Relaxed structures from a DFT study of interstitial H at the prismatic ⟨a⟩ edge dislocation in Ru (P63/mmc)

They can include metastable forms and reference structures, such as a clean host or a free molecule. Learned potentials proposed many of the starting structures, and made any amorphous part.

The defect in the dipole's cell (HRu648), relaxed in PBEsol with the first 432 atoms held:
649
Lattice="36.5623 0 0 1.2785 27.9945 0 0 0 8.4954" pbc="T T T"
Ru 33.139 1.44 0.001
Ru 16.396 1.511 0.001
Ru 13.59 1.647 0.001
Ru 35.95 1.571 0.001
Ru 2.203 1.706 0.001
Ru 5.069 1.844 0.001
Ru 10.767 1.772 0.001
Ru 7.897 1.909 0.001
Ru 17.89 3.741 0.001
Ru 31.65 3.666 0.001
Ru 34.426 3.784 0.001
Ru 0.657 3.914 0.001
Ru 15.121 3.865 0.001
Ru 12.313 3.998 0.001
Ru 3.474 4.056 0.001
Ru 9.509 4.143 0.001
Ru 6.395 4.243 0.001
Ru 22.066 5.915 0.001
Ru 24.777 5.869 0.001
Ru 27.488 5.876 0.001
Ru 30.207 5.932 0.001
Ru 19.352 6 0.001
Ru 32.933 6.026 0.001
Ru 16.627 6.112 0.001
Ru 35.669 6.143 0.001
Ru 13.882 6.231 0.001
Ru 1.887 6.271 0.001
Ru 4.671 6.44 0
Ru 8.126 6.424 0.002
Ru 11.076 6.373 0.001
Ru 23.445 8.224 0.001
Ru 26.122 8.202 0.002
Ru 28.802 8.229 0.001
Ru 20.774 8.295 0.001
Ru 31.477 8.304 0.001
Ru 18.115 8.397 0.001
Ru 34.137 8.417 0.001
Ru 15.479 8.521 0.001
Ru 36.764 8.554 0.001
Ru 2.775 8.739 0.001
Ru 12.884 8.674 0.001
Ru 5.314 8.927 0
Ru 10.343 8.872 0.001
Ru 7.816 8.973 0
Ru 24.787 10.545 0.002
Ru 27.44 10.544 0.001
Ru 22.142 10.601 0.001
Ru 30.089 10.6 0.002
Ru 19.509 10.702 0.001
Ru 32.725 10.705 0.001
Ru 16.89 10.828 0.001
Ru 35.343 10.842 0.001
Ru 1.378 11.002 0.001
Ru 14.286 10.968 0.001
Ru 11.699 11.111 0
Ru 3.963 11.15 0
Ru 9.12 11.232 0
Ru 6.54 11.268 0
Ru 20.863 13.015 0.002
Ru 31.356 13.002 0.001
Ru 18.256 13.143 0.001
Ru 33.964 13.14 0.001
Ru 15.657 13.281 0.001
Ru 36.562 13.297 0.001
Ru 2.6 13.446 0.001
Ru 13.059 13.422 0.001
Ru 10.453 13.534 0
Ru 5.211 13.555 0
Ru 7.834 13.588 0
Ru 17.01 15.596 0.001
Ru 35.2 15.591 0.001
Ru 1.245 15.732 0.001
Ru 14.404 15.726 0.001
Ru 3.868 15.844 0.001
Ru 11.784 15.834 0.001
Ru 6.508 15.903 0
Ru 9.151 15.898 0
Ru 15.769 18.034 0.001
Ru 36.43 18.025 0.001
Ru 2.503 18.141 0.001
Ru 13.133 18.141 0.001
Ru 5.159 18.216 0.001
Ru 7.822 18.243 0
Ru 10.483 18.217 0.001
Ru 1.092 20.422 0.001
Ru 14.523 20.439 0.001
Ru 3.776 20.514 0.001
Ru 11.845 20.524 0.001
Ru 6.469 20.566 0.001
Ru 9.158 20.57 0.001
Ru 2.343 22.786 0.001
Ru 13.249 22.813 0.001
Ru 5.077 22.868 0.001
Ru 7.804 22.904 0.001
Ru 10.526 22.884 0.001
Ru 37.432 25.022 0.001
Ru 3.651 25.136 0.001
Ru 14.694 25.067 0.001
Ru 6.417 25.216 0.001
Ru 9.171 25.229 0.001
Ru 11.925 25.176 0.001
Ru 35.924 27.229 0.001
Ru 16.175 27.292 0.001
Ru 2.173 27.36 0.001
Ru 13.38 27.418 0.001
Ru 4.981 27.483 0.001
Ru 10.567 27.534 0.001
Ru 7.786 27.562 0.001
Ru 14.957 0.839 2.125
Ru 34.579 0.771 2.125
Ru 0.827 0.902 2.125
Ru 3.659 1.037 2.125
Ru 12.157 0.965 2.125
Ru 6.496 1.134 2.125
Ru 9.307 1.102 2.125
Ru 16.472 3.05 2.125
Ru 33.07 2.978 2.125
Ru 35.86 3.106 2.125
Ru 2.108 3.243 2.125
Ru 13.678 3.187 2.125
Ru 10.872 3.315 2.124
Ru 4.968 3.399 2.125
Ru 7.934 3.515 2.124
Ru 28.861 5.13 2.125
Ru 20.689 5.183 2.125
Ru 31.595 5.213 2.125
Ru 17.957 5.288 2.125
Ru 34.339 5.323 2.125
Ru 0.541 5.446 2.125
Ru 15.217 5.404 2.125
Ru 12.43 5.527 2.125
Ru 3.346 5.568 2.125
Ru 6.318 5.638 2.125
Ru 9.603 5.611 2.124
Ru 24.779 7.427 2.125
Ru 27.469 7.432 2.125
Ru 22.092 7.472 2.125
Ru 30.161 7.484 2.125
Ru 19.414 7.556 2.125
Ru 32.845 7.577 2.125
Ru 16.748 7.666 2.125
Ru 35.508 7.695 2.125
Ru 1.57 7.84 2.125
Ru 14.112 7.795 2.125
Ru 4.108 8.04 2.125
Ru 6.596 8.019 2.122
Ru 11.534 7.96 2.124
Ru 9.025 8.075 2.125
Ru 23.453 9.779 2.125
Ru 26.115 9.755 2.125
Ru 28.778 9.782 2.125
Ru 20.803 9.855 2.125
Ru 31.433 9.858 2.125
Ru 18.169 9.961 2.125
Ru 34.069 9.974 2.125
Ru 15.552 10.085 2.125
Ru 36.681 10.11 2.125
Ru 12.957 10.219 2.124
Ru 2.706 10.267 2.124
Ru 5.28 10.43 2.124
Ru 10.38 10.374 2.124
Ru 7.823 10.495 2.124
Ru 24.786 12.099 2.125
Ru 27.429 12.095 2.126
Ru 22.152 12.162 2.125
Ru 30.068 12.155 2.125
Ru 19.533 12.269 2.125
Ru 32.691 12.267 2.125
Ru 16.926 12.399 2.125
Ru 35.298 12.409 2.125
Ru 14.328 12.541 2.125
Ru 1.331 12.571 2.125
Ru 3.927 12.704 2.124
Ru 11.735 12.678 2.124
Ru 6.529 12.803 2.124
Ru 9.135 12.777 2.124
Ru 18.28 14.714 2.125
Ru 33.936 14.703 2.125
Ru 15.679 14.852 2.125
Ru 36.534 14.86 2.125
Ru 2.579 14.997 2.124
Ru 13.073 14.981 2.124
Ru 5.198 15.096 2.124
Ru 7.83 15.126 2.124
Ru 10.457 15.081 2.124
Ru 35.156 17.157 2.125
Ru 1.212 17.295 2.125
Ru 14.427 17.294 2.125
Ru 3.847 17.399 2.124
Ru 11.796 17.395 2.124
Ru 6.497 17.454 2.124
Ru 9.149 17.451 2.124
Ru 15.822 19.598 2.125
Ru 36.362 19.583 2.125
Ru 2.46 19.695 2.125
Ru 13.163 19.7 2.124
Ru 5.136 19.769 2.124
Ru 7.815 19.795 2.124
Ru 10.493 19.772 2.124
Ru 1.005 21.973 2.125
Ru 14.585 21.995 2.125
Ru 3.73 22.066 2.125
Ru 6.45 22.121 2.124
Ru 9.16 22.127 2.124
Ru 11.872 22.081 2.124
Ru 2.289 24.333 2.125
Ru 5.052 24.422 2.124
Ru 10.537 24.442 2.125
Ru 13.284 24.367 2.125
Ru 7.796 24.463 2.124
Ru 14.748 26.611 2.125
Ru 37.363 26.559 2.125
Ru 3.606 26.682 2.125
Ru 11.949 26.733 2.125
Ru 6.4 26.777 2.125
Ru 9.174 26.795 2.124
Ru 33.139 1.44 4.249
Ru 16.396 1.511 4.249
Ru 13.59 1.647 4.249
Ru 35.95 1.571 4.249
Ru 2.203 1.706 4.249
Ru 5.069 1.844 4.248
Ru 10.767 1.772 4.249
Ru 7.897 1.909 4.248
Ru 17.89 3.741 4.249
Ru 31.65 3.666 4.249
Ru 34.426 3.784 4.249
Ru 0.657 3.914 4.249
Ru 15.121 3.864 4.249
Ru 12.313 3.998 4.249
Ru 3.474 4.056 4.248
Ru 9.509 4.143 4.249
Ru 6.395 4.243 4.249
Ru 22.066 5.915 4.249
Ru 24.777 5.869 4.249
Ru 27.488 5.876 4.249
Ru 30.207 5.932 4.249
Ru 19.352 6 4.249
Ru 32.933 6.026 4.249
Ru 16.627 6.112 4.249
Ru 35.669 6.143 4.249
Ru 13.882 6.231 4.248
Ru 1.887 6.271 4.248
Ru 4.671 6.439 4.248
Ru 8.126 6.424 4.25
Ru 11.076 6.373 4.249
Ru 23.445 8.224 4.249
Ru 26.122 8.202 4.249
Ru 28.802 8.229 4.249
Ru 20.774 8.295 4.249
Ru 31.477 8.304 4.249
Ru 18.115 8.397 4.249
Ru 34.137 8.417 4.249
Ru 15.479 8.521 4.249
Ru 36.764 8.554 4.249
Ru 2.775 8.739 4.248
Ru 12.884 8.674 4.248
Ru 5.314 8.927 4.248
Ru 10.343 8.872 4.249
Ru 7.816 8.973 4.247
Ru 24.787 10.545 4.249
Ru 27.44 10.544 4.249
Ru 22.142 10.601 4.249
Ru 30.089 10.6 4.249
Ru 19.509 10.702 4.249
Ru 32.725 10.705 4.249
Ru 16.89 10.828 4.249
Ru 35.343 10.842 4.249
Ru 1.378 11.002 4.248
Ru 14.286 10.968 4.249
Ru 11.699 11.111 4.248
Ru 3.963 11.15 4.248
Ru 9.12 11.232 4.248
Ru 6.54 11.268 4.248
Ru 20.863 13.015 4.249
Ru 31.356 13.002 4.249
Ru 18.256 13.143 4.249
Ru 33.964 13.14 4.249
Ru 15.657 13.281 4.249
Ru 36.562 13.297 4.249
Ru 2.6 13.446 4.248
Ru 13.059 13.422 4.248
Ru 10.453 13.534 4.248
Ru 5.211 13.555 4.248
Ru 7.834 13.588 4.248
Ru 17.01 15.596 4.249
Ru 35.2 15.591 4.249
Ru 1.245 15.732 4.248
Ru 14.404 15.726 4.248
Ru 3.868 15.844 4.248
Ru 11.784 15.834 4.248
Ru 6.508 15.903 4.248
Ru 9.151 15.898 4.248
Ru 15.769 18.034 4.249
Ru 36.43 18.025 4.249
Ru 2.503 18.141 4.248
Ru 13.133 18.141 4.248
Ru 5.159 18.216 4.248
Ru 7.822 18.243 4.248
Ru 10.483 18.217 4.248
Ru 1.092 20.422 4.249
Ru 14.523 20.439 4.248
Ru 3.776 20.514 4.248
Ru 11.845 20.524 4.248
Ru 6.469 20.566 4.248
Ru 9.158 20.57 4.248
Ru 2.343 22.786 4.249
Ru 13.249 22.813 4.248
Ru 5.077 22.868 4.248
Ru 7.804 22.904 4.248
Ru 10.526 22.884 4.248
Ru 37.432 25.022 4.249
Ru 3.651 25.136 4.249
Ru 14.694 25.067 4.249
Ru 6.417 25.216 4.248
Ru 9.171 25.229 4.248
Ru 11.925 25.176 4.248
Ru 35.924 27.229 4.249
Ru 16.175 27.292 4.249
Ru 2.173 27.36 4.249
Ru 13.38 27.418 4.249
Ru 4.981 27.483 4.249
Ru 10.567 27.534 4.248
Ru 7.786 27.562 4.248
Ru 14.957 0.839 6.372
Ru 34.579 0.771 6.373
Ru 0.827 0.902 6.372
Ru 3.659 1.037 6.372
Ru 12.157 0.965 6.373
Ru 6.496 1.134 6.372
Ru 9.307 1.102 6.372
Ru 16.472 3.05 6.373
Ru 33.07 2.978 6.373
Ru 35.86 3.106 6.372
Ru 2.108 3.243 6.372
Ru 13.678 3.187 6.373
Ru 10.872 3.315 6.372
Ru 4.968 3.399 6.372
Ru 7.934 3.515 6.372
Ru 28.861 5.13 6.373
Ru 20.689 5.183 6.373
Ru 31.595 5.213 6.373
Ru 17.957 5.288 6.373
Ru 34.339 5.323 6.372
Ru 0.541 5.446 6.372
Ru 15.217 5.404 6.373
Ru 12.43 5.527 6.373
Ru 3.346 5.568 6.373
Ru 6.318 5.638 6.373
Ru 9.602 5.611 6.372
Ru 24.779 7.427 6.373
Ru 27.469 7.432 6.373
Ru 22.092 7.472 6.373
Ru 30.161 7.484 6.373
Ru 19.414 7.556 6.373
Ru 32.845 7.577 6.372
Ru 16.748 7.666 6.373
Ru 35.508 7.695 6.373
Ru 1.57 7.84 6.373
Ru 14.112 7.795 6.372
Ru 4.108 8.04 6.372
Ru 6.596 8.019 6.37
Ru 11.534 7.96 6.372
Ru 9.025 8.075 6.372
Ru 23.453 9.779 6.373
Ru 26.115 9.755 6.373
Ru 28.778 9.782 6.373
Ru 20.803 9.855 6.373
Ru 31.433 9.858 6.373
Ru 18.169 9.961 6.373
Ru 34.069 9.974 6.373
Ru 15.552 10.085 6.372
Ru 36.681 10.11 6.372
Ru 12.957 10.219 6.372
Ru 2.706 10.267 6.372
Ru 5.28 10.43 6.371
Ru 10.38 10.374 6.372
Ru 7.823 10.495 6.371
Ru 24.786 12.099 6.373
Ru 27.429 12.095 6.373
Ru 22.152 12.162 6.373
Ru 30.068 12.155 6.373
Ru 19.533 12.269 6.373
Ru 32.691 12.267 6.373
Ru 16.926 12.399 6.372
Ru 35.298 12.409 6.372
Ru 14.328 12.541 6.372
Ru 1.331 12.571 6.372
Ru 3.927 12.704 6.372
Ru 11.735 12.678 6.372
Ru 6.529 12.803 6.371
Ru 9.135 12.777 6.371
Ru 18.28 14.714 6.372
Ru 33.936 14.703 6.373
Ru 15.679 14.852 6.372
Ru 36.534 14.86 6.372
Ru 2.579 14.997 6.372
Ru 13.073 14.981 6.372
Ru 5.198 15.096 6.371
Ru 7.83 15.126 6.372
Ru 10.457 15.081 6.371
Ru 35.156 17.157 6.373
Ru 1.212 17.295 6.372
Ru 14.427 17.294 6.372
Ru 3.847 17.399 6.372
Ru 11.796 17.395 6.372
Ru 6.497 17.454 6.372
Ru 9.149 17.451 6.372
Ru 15.822 19.598 6.372
Ru 36.362 19.583 6.372
Ru 2.46 19.695 6.372
Ru 13.163 19.7 6.372
Ru 5.136 19.769 6.372
Ru 7.815 19.795 6.372
Ru 10.493 19.772 6.372
Ru 1.005 21.973 6.372
Ru 14.585 21.995 6.372
Ru 3.73 22.066 6.372
Ru 6.45 22.121 6.372
Ru 9.16 22.127 6.372
Ru 11.872 22.081 6.372
Ru 2.289 24.333 6.372
Ru 5.052 24.422 6.372
Ru 10.537 24.442 6.372
Ru 13.284 24.367 6.372
Ru 7.796 24.463 6.372
Ru 14.748 26.611 6.372
Ru 37.363 26.559 6.372
Ru 3.606 26.682 6.372
Ru 11.949 26.733 6.372
Ru 6.4 26.777 6.372
Ru 9.174 26.795 6.372
Ru 24.767 1.194 0.002
Ru 27.541 1.217 0.001
Ru 21.993 1.255 0.001
Ru 30.336 1.319 0.002
Ru 19.19 1.385 0.002
Ru 23.402 3.549 0.001
Ru 26.141 3.53 0.002
Ru 20.657 3.626 0.002
Ru 28.886 3.575 0.002
Ru 23.478 12.914 0.001
Ru 26.106 12.871 0.001
Ru 28.739 12.903 0.002
Ru 24.799 15.216 0.001
Ru 27.407 15.195 0.001
Ru 22.2 15.318 0.001
Ru 30.01 15.297 0.001
Ru 32.604 15.43 0.001
Ru 19.608 15.453 0.001
Ru 26.109 17.493 0.001
Ru 23.552 17.618 0.001
Ru 28.654 17.575 0.003
Ru 31.23 17.736 0.001
Ru 20.975 17.773 0
Ru 18.383 17.909 0.001
Ru 33.817 17.889 0.001
Ru 24.903 19.921 0.004
Ru 22.393 20.037 0.001
Ru 27.326 19.955 0.008
Ru 29.826 19.967 0
Ru 19.819 20.198 0.001
Ru 32.368 20.163 0.001
Ru 17.187 20.329 0.001
Ru 34.993 20.303 0.001
Ru 24.276 22.349 0.012
Ru 27.766 22.29 0.009
Ru 30.629 22.433 0.001
Ru 18.711 22.591 0.001
Ru 33.418 22.555 0.001
Ru 15.977 22.708 0.001
Ru 36.168 22.677 0.001
Ru 26.034 24.46 0.019
Ru 29.004 24.614 0.003
Ru 23.045 24.684 0.002
Ru 20.253 24.81 0.001
Ru 31.849 24.76 0.001
Ru 17.462 24.946 0.001
Ru 34.651 24.897 0.001
Ru 27.441 26.846 0.002
Ru 24.646 26.87 0.002
Ru 21.78 27.029 0.001
Ru 30.289 26.962 0.001
Ru 33.119 27.101 0.001
Ru 18.979 27.158 0.001
Ru 23.378 0.448 2.126
Ru 26.152 0.425 2.126
Ru 28.963 0.516 2.125
Ru 20.559 0.577 2.124
Ru 31.768 0.641 2.125
Ru 17.763 0.704 2.125
Ru 22.017 2.814 2.126
Ru 24.769 2.762 2.125
Ru 27.521 2.778 2.126
Ru 19.246 2.928 2.125
Ru 30.288 2.864 2.125
Ru 23.413 5.11 2.125
Ru 26.134 5.09 2.125
Ru 26.102 14.409 2.125
Ru 28.726 14.444 2.126
Ru 23.482 14.46 2.125
Ru 20.876 14.572 2.125
Ru 31.336 14.555 2.125
Ru 27.395 16.728 2.126
Ru 24.812 16.761 2.124
Ru 22.234 16.883 2.124
Ru 29.97 16.855 2.126
Ru 19.647 17.025 2.125
Ru 32.558 16.997 2.125
Ru 17.046 17.166 2.125
Ru 26.116 19.02 2.122
Ru 23.586 19.123 2.117
Ru 28.615 19.081 2.122
Ru 21.048 19.321 2.125
Ru 31.157 19.271 2.124
Ru 33.734 19.446 2.125
Ru 18.454 19.473 2.125
Ru 29.36 21.544 2.133
Ru 22.818 21.614 2.124
Ru 32.08 21.734 2.123
Ru 20.041 21.765 2.123
Ru 17.304 21.882 2.124
Ru 34.845 21.855 2.125
Ru 27.613 23.736 2.127
Ru 24.396 23.846 2.124
Ru 21.615 24 2.124
Ru 30.48 23.953 2.125
Ru 18.81 24.132 2.124
Ru 33.299 24.088 2.125
Ru 36.08 24.216 2.125
Ru 16.045 24.255 2.125
Ru 26.051 26.056 2.136
Ru 23.168 26.22 2.126
Ru 28.879 26.152 2.126
Ru 20.345 26.349 2.125
Ru 31.75 26.297 2.125
Ru 34.557 26.432 2.125
Ru 17.541 26.486 2.125
Ru 25.788 21.571 2.209
Ru 24.767 1.194 4.25
Ru 27.54 1.215 4.249
Ru 21.995 1.253 4.249
Ru 30.336 1.319 4.249
Ru 19.19 1.386 4.249
Ru 23.402 3.549 4.249
Ru 26.141 3.53 4.249
Ru 20.656 3.627 4.249
Ru 28.886 3.575 4.249
Ru 23.478 12.914 4.249
Ru 26.106 12.871 4.249
Ru 28.739 12.902 4.249
Ru 24.799 15.217 4.249
Ru 27.407 15.194 4.249
Ru 22.199 15.316 4.248
Ru 30.009 15.298 4.249
Ru 32.604 15.43 4.249
Ru 19.608 15.453 4.249
Ru 26.109 17.494 4.249
Ru 23.552 17.62 4.248
Ru 28.652 17.579 4.25
Ru 31.229 17.736 4.249
Ru 20.976 17.773 4.248
Ru 18.383 17.909 4.249
Ru 33.816 17.888 4.249
Ru 24.903 19.903 4.231
Ru 22.398 20.037 4.248
Ru 29.821 19.96 4.246
Ru 19.82 20.201 4.247
Ru 32.366 20.165 4.249
Ru 17.187 20.329 4.249
Ru 34.993 20.303 4.249
Ru 27.733 22.323 4.239
Ru 24.264 22.372 4.244
Ru 30.635 22.431 4.248
Ru 21.485 22.467 4.247
Ru 18.71 22.591 4.248
Ru 33.417 22.554 4.249
Ru 15.977 22.708 4.249
Ru 36.168 22.677 4.249
Ru 26.029 24.425 4.25
Ru 28.999 24.611 4.248
Ru 23.047 24.686 4.25
Ru 20.253 24.81 4.249
Ru 31.848 24.761 4.249
Ru 17.462 24.947 4.248
Ru 34.651 24.897 4.248
Ru 27.443 26.847 4.249
Ru 24.639 26.872 4.249
Ru 21.777 27.032 4.25
Ru 30.291 26.964 4.249
Ru 33.119 27.101 4.249
Ru 18.979 27.158 4.249
Ru 27.316 19.967 4.261
Ru 25.818 21.563 6.246
Ru 23.378 0.448 6.374
Ru 26.152 0.424 6.374
Ru 28.964 0.517 6.373
Ru 20.558 0.578 6.374
Ru 31.767 0.641 6.373
Ru 17.764 0.705 6.373
Ru 22.018 2.814 6.373
Ru 24.769 2.762 6.373
Ru 27.521 2.778 6.373
Ru 19.246 2.928 6.373
Ru 30.288 2.864 6.373
Ru 23.413 5.11 6.373
Ru 26.134 5.09 6.373
Ru 26.102 14.409 6.372
Ru 28.726 14.444 6.373
Ru 23.482 14.459 6.372
Ru 20.876 14.572 6.373
Ru 31.336 14.555 6.373
Ru 27.394 16.729 6.372
Ru 24.812 16.761 6.371
Ru 22.234 16.884 6.373
Ru 29.97 16.855 6.373
Ru 19.647 17.025 6.372
Ru 32.558 16.997 6.372
Ru 17.046 17.166 6.373
Ru 26.11 19.019 6.382
Ru 23.589 19.125 6.374
Ru 28.615 19.081 6.376
Ru 21.048 19.321 6.372
Ru 31.156 19.271 6.372
Ru 33.733 19.446 6.372
Ru 18.455 19.473 6.372
Ru 29.364 21.542 6.362
Ru 22.812 21.61 6.368
Ru 32.08 21.735 6.373
Ru 20.042 21.765 6.373
Ru 17.304 21.882 6.372
Ru 34.845 21.854 6.372
Ru 27.634 23.745 6.355
Ru 24.384 23.849 6.362
Ru 21.616 23.999 6.373
Ru 30.477 23.953 6.373
Ru 18.809 24.132 6.372
Ru 33.3 24.088 6.372
Ru 36.079 24.216 6.372
Ru 16.046 24.255 6.372
Ru 26.052 26.058 6.37
Ru 23.17 26.219 6.374
Ru 28.879 26.151 6.373
Ru 20.344 26.349 6.372
Ru 31.75 26.296 6.373
Ru 34.557 26.432 6.373
Ru 17.541 26.486 6.372
H 26.042 22.742 7.681
Ru 21.491 22.468 8.495
